Relaxed structures: I-42d CuAlS2(101) on P63mc ZnO(11-20)

2 cells of CuAlS2(101) on 2 of ZnO(11-20), with [010] along [0001]; the film is strained by −1.4% and −4.3% in the plane and +2.8% along its normal. The learned potential PET-MAD placed the film on the substrate, for up to three pairs of terminations. DFT then relaxed up to 6 Å on each side of the interface, with the rest of the substrate held and the rest of the film rigid, and the same atoms of each slab alone.

The interface (16 Al, 16 Cu, 56 O, 32 S and 56 Zn atoms), relaxed in r2SCAN+rVV10:
176
Lattice="5.2019 0 0 0 11.1961 0 0 0 53.76" pbc="T T F"
O 3.242 0.98 6.511
O 0.642 4.628 6.514
O 3.242 6.578 6.511
O 0.642 10.227 6.514
Zn 5.065 0.711 6.757
Zn 2.465 4.895 6.759
Zn 5.065 6.309 6.757
Zn 2.465 10.493 6.759
O 0.631 1.843 8.133
Zn 2.601 1.911 8.082
Zn 0 3.692 8.081
O 3.232 3.761 8.132
O 0.631 7.442 8.133
Zn 2.601 7.509 8.082
Zn 0 9.29 8.081
O 3.232 9.359 8.132
O 3.218 0.95 9.729
O 0.618 4.651 9.73
O 3.218 6.548 9.729
O 0.618 10.249 9.73
Zn 5.193 0.916 9.763
Zn 2.592 4.683 9.765
Zn 5.193 6.514 9.763
Zn 2.592 10.281 9.765
O 0.627 1.866 11.352
Zn 2.603 1.866 11.352
Zn 0.002 3.732 11.352
O 3.228 3.732 11.352
O 0.627 7.464 11.352
Zn 2.603 7.464 11.352
Zn 0.002 9.33 11.352
O 3.228 9.33 11.352
Zn 0.002 0.933 12.968
O 3.228 0.933 12.968
O 0.627 4.665 12.968
Zn 2.603 4.665 12.968
Zn 0.002 6.531 12.968
O 3.228 6.531 12.968
O 0.627 10.263 12.968
Zn 2.603 10.263 12.968
O 0.627 1.866 14.584
Zn 2.603 1.866 14.584
Zn 0.002 3.732 14.584
O 3.228 3.732 14.584
O 0.627 7.464 14.584
Zn 2.603 7.464 14.584
Zn 0.002 9.33 14.584
O 3.228 9.33 14.584
Zn 0.002 0.933 16.2
O 3.228 0.933 16.2
O 0.627 4.665 16.2
Zn 2.603 4.665 16.2
Zn 0.002 6.531 16.2
O 3.228 6.531 16.2
O 0.627 10.263 16.2
Zn 2.603 10.263 16.2
O 0.627 1.866 17.816
Zn 2.603 1.866 17.816
Zn 0.002 3.732 17.816
O 3.228 3.732 17.816
O 0.627 7.464 17.816
Zn 2.603 7.464 17.816
Zn 0.002 9.33 17.816
O 3.228 9.33 17.816
Zn 0.002 0.933 19.432
O 3.228 0.933 19.432
O 0.627 4.665 19.432
Zn 2.603 4.665 19.432
Zn 0.002 6.531 19.432
O 3.228 6.531 19.432
O 0.627 10.263 19.432
Zn 2.603 10.263 19.432
O 0.627 1.866 21.048
Zn 2.603 1.866 21.048
Zn 0.002 3.732 21.048
O 3.228 3.732 21.048
O 0.627 7.464 21.048
Zn 2.603 7.464 21.048
Zn 0.002 9.33 21.048
O 3.228 9.33 21.048
O 3.208 0.913 22.646
Zn 2.581 4.688 22.616
O 3.252 6.526 22.636
Zn 2.588 10.251 22.648
Zn 5.178 0.929 22.671
O 0.608 4.682 22.666
Zn 0.02 6.562 22.686
O 0.615 10.265 22.688
O 3.168 3.612 24.121
Zn 5.117 3.687 24.201
O 3.265 9.315 24.209
Zn 2.514 1.776 24.266
O 0.703 7.502 24.316
Zn 2.694 7.459 24.272
Zn 0.023 9.367 24.343
O 0.525 1.815 24.387
Zn 2.51 4.522 25.726
O 3.371 6.275 25.687
O 0.553 4.599 25.847
O 3.053 0.816 25.88
Zn 0.15 6.505 25.872
Zn 2.664 10.095 25.943
Zn 4.978 0.893 25.959
O 0.688 10.332 25.99
O 3.63 8.856 27.028
O 2.965 3.385 27.166
Zn 4.828 3.759 27.308
Zn 2.075 1.739 27.41
Zn 3.095 7.116 27.404
Zn 0.177 9.284 27.521
O 1.171 7.416 27.575
O 0.078 1.886 27.887
S 4.517 5.633 28.828
S 2.719 11.172 28.86
Al 4.195 1.656 29.306
Al 0.892 7.154 29.297
S 5.186 9.1 29.947
S 2.571 3.147 30.047
Al 1.408 10.732 30.628
Al 3.553 4.947 30.739
S 2.299 6.773 31.071
S 5.19 1.133 31.241
Cu 3.797 8.405 31.683
Cu 1.285 2.876 31.881
S 5.047 4.588 32.397
S 2.535 10.133 32.457
Cu 3.867 0.673 33.015
Cu 1.224 6.301 33.037
S 5.041 7.997 33.625
S 2.516 2.367 33.702
Al 3.838 4.081 34.219
Al 1.214 9.666 34.212
S 5.117 0.182 34.841
S 2.516 5.78 34.841
Al 1.23 1.873 35.462
Al 3.831 7.471 35.462
S 5.091 3.563 36.008
S 2.49 9.161 36.008
Cu 1.278 5.237 36.672
Cu 3.879 10.835 36.672
S 2.466 1.322 37.26
S 5.066 6.92 37.26
Cu 3.883 3.002 37.854
Cu 1.282 8.6 37.854
S 2.491 4.675 38.512
S 5.092 10.273 38.512
Al 1.231 0.769 39.058
Al 3.832 6.367 39.058
S 5.117 2.458 39.681
S 2.516 8.056 39.681
Al 1.23 4.149 40.302
Al 3.831 9.747 40.302
S 2.49 0.241 40.848
S 5.091 5.839 40.848
Cu 3.879 1.915 41.512
Cu 1.278 7.513 41.512
S 2.466 3.598 42.1
S 5.066 9.196 42.1
Cu 3.858 5.306 42.679
Cu 1.257 10.904 42.679
S 5.075 1.392 43.358
S 2.475 6.99 43.358
Al 1.2 3.097 43.887
Al 3.801 8.695 43.887
S 5.137 4.844 44.501
S 2.536 10.442 44.501
Al 3.906 0.885 45.263
Al 1.305 6.483 45.263
S 2.591 2.705 45.623
S 5.192 8.303 45.623
Cu 3.503 4.743 46.011
Cu 0.902 10.341 46.011
Cu 1.067 1.631 46.634
Cu 3.668 7.229 46.634
S 4.723 0.346 47.264
S 2.122 5.944 47.264

The strained slab of I-42d CuAlS2(101) alone (16 Al, 16 Cu and 32 S atoms), relaxed in r2SCAN+rVV10:
64
Lattice="5.2019 0 0 0 11.1961 0 0 0 32" pbc="T T F"
S 5.112 5.58 6.77
S 2.511 11.177 6.769
S 2.435 3.465 7.767
S 5.035 9.063 7.767
Al 3.441 1.544 7.903
Al 0.84 7.144 7.903
Al 3.833 5.027 8.475
Al 1.232 10.625 8.474
S 5.188 1.195 9.193
S 2.587 6.794 9.193
Cu 1.374 2.937 9.702
Cu 3.975 8.536 9.702
S 5.062 4.562 10.335
S 2.461 10.16 10.335
Cu 3.828 0.682 10.929
Cu 1.227 6.28 10.929
S 2.493 2.402 11.617
S 5.094 8.001 11.616
Al 3.827 4.11 12.152
Al 1.226 9.708 12.152
S 5.104 0.206 12.78
S 2.503 5.804 12.78
Al 1.218 1.897 13.401
Al 3.818 7.495 13.401
S 5.078 3.587 13.947
S 2.477 9.185 13.947
Cu 1.265 5.261 14.611
Cu 3.866 10.859 14.611
S 2.453 1.346 15.199
S 5.054 6.944 15.199
Cu 3.87 3.026 15.793
Cu 1.269 8.624 15.793
S 2.478 4.699 16.451
S 5.079 10.297 16.451
Al 1.218 0.793 16.997
Al 3.819 6.391 16.997
S 5.104 2.482 17.62
S 2.503 8.08 17.62
Al 1.218 4.173 18.241
Al 3.818 9.771 18.241
S 2.477 0.265 18.787
S 5.078 5.863 18.787
Cu 3.866 1.939 19.451
Cu 1.265 7.537 19.451
S 2.453 3.622 20.039
S 5.054 9.22 20.039
Cu 3.845 5.33 20.619
Cu 1.244 10.928 20.619
S 5.063 1.416 21.297
S 2.462 7.014 21.297
Al 1.187 3.121 21.826
Al 3.788 8.719 21.826
S 5.124 4.868 22.441
S 2.523 10.466 22.441
Al 3.893 0.909 23.202
Al 1.292 6.507 23.202
S 2.578 2.729 23.562
S 5.179 8.327 23.562
Cu 3.49 4.767 23.95
Cu 0.89 10.365 23.95
Cu 1.054 1.655 24.573
Cu 3.655 7.253 24.573
S 4.71 0.37 25.203
S 2.109 5.968 25.203

The interface (16 Al, 16 Cu, 56 O, 32 S and 56 Zn atoms), relaxed in r2SCAN+rVV10:
176
Lattice="5.2019 0 0 0 11.1961 0 0 0 56" pbc="T T F"
O 3.242 0.98 7.618
O 0.642 4.628 7.621
O 3.242 6.578 7.618
O 0.642 10.227 7.621
Zn 5.065 0.711 7.864
Zn 2.465 4.895 7.866
Zn 5.065 6.309 7.864
Zn 2.465 10.493 7.866
O 0.631 1.843 9.24
Zn 2.601 1.911 9.189
Zn 0 3.692 9.188
O 3.232 3.761 9.239
O 0.631 7.442 9.24
Zn 2.601 7.509 9.189
Zn 0 9.29 9.188
O 3.232 9.359 9.239
O 3.218 0.95 10.836
O 0.618 4.651 10.837
O 3.218 6.548 10.836
O 0.618 10.249 10.837
Zn 5.193 0.916 10.87
Zn 2.592 4.683 10.872
Zn 5.193 6.514 10.87
Zn 2.592 10.281 10.872
O 0.627 1.866 12.459
Zn 2.603 1.866 12.459
Zn 0.002 3.732 12.459
O 3.228 3.732 12.459
O 0.627 7.464 12.459
Zn 2.603 7.464 12.459
Zn 0.002 9.33 12.459
O 3.228 9.33 12.459
Zn 0.002 0.933 14.075
O 3.228 0.933 14.075
O 0.627 4.665 14.075
Zn 2.603 4.665 14.075
Zn 0.002 6.531 14.075
O 3.228 6.531 14.075
O 0.627 10.263 14.075
Zn 2.603 10.263 14.075
O 0.627 1.866 15.691
Zn 2.603 1.866 15.691
Zn 0.002 3.732 15.691
O 3.228 3.732 15.691
O 0.627 7.464 15.691
Zn 2.603 7.464 15.691
Zn 0.002 9.33 15.691
O 3.228 9.33 15.691
Zn 0.002 0.933 17.307
O 3.228 0.933 17.307
O 0.627 4.665 17.307
Zn 2.603 4.665 17.307
Zn 0.002 6.531 17.307
O 3.228 6.531 17.307
O 0.627 10.263 17.307
Zn 2.603 10.263 17.307
O 0.627 1.866 18.923
Zn 2.603 1.866 18.923
Zn 0.002 3.732 18.923
O 3.228 3.732 18.923
O 0.627 7.464 18.923
Zn 2.603 7.464 18.923
Zn 0.002 9.33 18.923
O 3.228 9.33 18.923
Zn 0.002 0.933 20.539
O 3.228 0.933 20.539
O 0.627 4.665 20.539
Zn 2.603 4.665 20.539
Zn 0.002 6.531 20.539
O 3.228 6.531 20.539
O 0.627 10.263 20.539
Zn 2.603 10.263 20.539
O 0.627 1.866 22.155
Zn 2.603 1.866 22.155
Zn 0.002 3.732 22.155
O 3.228 3.732 22.155
O 0.627 7.464 22.155
Zn 2.603 7.464 22.155
Zn 0.002 9.33 22.155
O 3.228 9.33 22.155
Zn 2.583 4.678 23.745
O 3.212 0.929 23.772
Zn 5.186 0.93 23.758
O 0.61 4.685 23.765
O 3.241 6.533 23.769
Zn 0.016 6.556 23.799
O 0.635 10.271 23.754
Zn 2.605 10.259 23.764
O 0.56 1.893 25.361
Zn 2.528 1.864 25.353
O 3.159 3.725 25.361
Zn 5.133 3.757 25.359
O 0.67 7.47 25.436
Zn 2.648 7.462 25.386
Zn 0.047 9.335 25.37
O 3.276 9.319 25.356
Zn 2.464 4.673 26.927
O 0.734 10.367 26.9
O 3.123 0.955 27.009
Zn 5.097 0.972 26.984
O 0.494 4.687 26.993
O 3.31 6.463 26.97
Zn 2.712 10.249 26.99
Zn 0.096 6.587 27.117
Zn 2.191 1.886 28.444
O 3.62 9.223 28.416
Zn 4.796 3.718 28.521
Zn 2.848 7.476 28.519
Zn 0.334 9.423 28.526
O 0.298 1.966 28.57
O 2.844 3.694 28.569
O 0.946 7.597 28.654
Cu 1.589 4.498 29.878
S 1.714 11.002 30.095
S 4.761 5.409 30.23
Cu 3.374 9.648 30.398
Cu 1.154 7.025 30.628
Cu 3.273 1.094 31.129
S 2.273 3.106 31.616
S 4.88 8.677 31.635
Al 3.653 4.832 32.067
Al 0.956 10.457 32.12
S 2.257 6.554 32.586
S 4.826 0.95 32.754
Al 0.94 2.672 33.365
Al 3.53 8.225 33.37
S 4.833 4.383 33.929
S 2.211 9.942 33.92
Cu 1.05 6.086 34.474
Cu 3.558 0.458 34.567
S 2.18 2.158 35.166
S 4.793 7.732 35.16
Cu 3.578 3.874 35.746
Cu 0.977 9.472 35.746
S 2.186 5.548 36.404
S 4.787 11.146 36.404
Al 0.926 1.641 36.95
Al 3.527 7.239 36.95
S 4.812 3.33 37.573
S 2.211 8.928 37.573
Al 0.925 5.022 38.194
Al 3.526 10.62 38.194
S 2.185 1.114 38.74
S 4.786 6.712 38.74
Cu 3.574 2.788 39.404
Cu 0.973 8.386 39.404
S 2.16 4.471 39.992
S 4.761 10.069 39.992
Cu 0.977 0.553 40.586
Cu 3.578 6.151 40.586
S 4.787 2.226 41.244
S 2.186 7.824 41.244
Al 0.926 3.918 41.79
Al 3.527 9.516 41.79
S 2.211 0.009 42.413
S 4.812 5.607 42.413
Al 3.526 1.7 43.034
Al 0.925 7.298 43.034
S 2.204 3.414 43.569
S 4.805 9.012 43.569
Cu 3.512 5.135 44.274
Cu 0.911 10.733 44.274
S 4.779 1.276 44.844
S 2.178 6.874 44.844
Cu 1.119 2.892 45.496
Cu 3.72 8.489 45.496
S 4.9 4.617 45.982
S 2.299 10.215 45.982
Al 3.537 0.792 46.695
Al 0.936 6.39 46.695
Al 3.133 4.277 47.248
Al 0.532 9.876 47.248
S 2.147 2.351 47.432
S 4.748 7.949 47.432
S 4.82 0.24 48.396
S 2.219 5.838 48.396

The strained slab of I-42d CuAlS2(101) alone (16 Al, 16 Cu and 32 S atoms), relaxed in r2SCAN+rVV10:
64
Lattice="5.2019 0 0 0 11.1961 0 0 0 32" pbc="T T F"
S 4.428 5.442 6.794
S 1.827 11.04 6.794
Cu 0.779 4.147 7.378
Cu 3.38 9.745 7.378
Cu 3.238 1.039 8.037
Cu 0.637 6.637 8.037
S 2.287 3.073 8.427
S 4.888 8.671 8.427
Al 3.62 4.878 8.793
Al 1.02 10.476 8.793
S 4.857 0.919 9.551
S 2.256 6.518 9.551
Al 0.92 2.663 10.187
Al 3.521 8.261 10.187
S 4.774 4.356 10.695
S 2.173 9.954 10.695
Cu 3.554 0.44 11.354
Cu 0.953 6.038 11.354
S 2.178 2.151 11.972
S 4.779 7.749 11.972
Cu 3.569 3.878 12.553
Cu 0.968 9.476 12.553
S 2.177 5.552 13.212
S 4.778 11.15 13.212
Al 0.917 1.645 13.757
Al 3.518 7.244 13.757
S 4.803 3.334 14.38
S 2.202 8.932 14.38
Al 0.916 5.026 15.001
Al 3.517 10.624 15.001
S 2.176 1.118 15.547
S 4.777 6.716 15.547
Cu 3.565 2.792 16.212
Cu 0.964 8.39 16.212
S 2.152 4.475 16.799
S 4.753 10.073 16.799
Cu 0.968 0.557 17.393
Cu 3.569 6.155 17.393
S 4.778 2.23 18.052
S 2.177 7.828 18.052
Al 0.917 3.922 18.597
Al 3.518 9.52 18.597
S 2.202 0.013 19.221
S 4.803 5.611 19.221
Al 3.517 1.704 19.841
Al 0.916 7.302 19.841
S 2.195 3.418 20.377
S 4.796 9.016 20.377
Cu 3.503 5.139 21.081
Cu 0.902 10.737 21.081
S 4.77 1.28 21.651
S 2.169 6.878 21.651
Cu 1.11 2.896 22.303
Cu 3.711 8.493 22.303
S 4.891 4.621 22.79
S 2.29 10.219 22.79
Al 3.529 0.796 23.503
Al 0.928 6.394 23.503
Al 3.125 4.282 24.055
Al 0.524 9.88 24.055
S 2.139 2.355 24.239
S 4.74 7.953 24.239
S 4.811 0.244 25.203
S 2.211 5.842 25.203
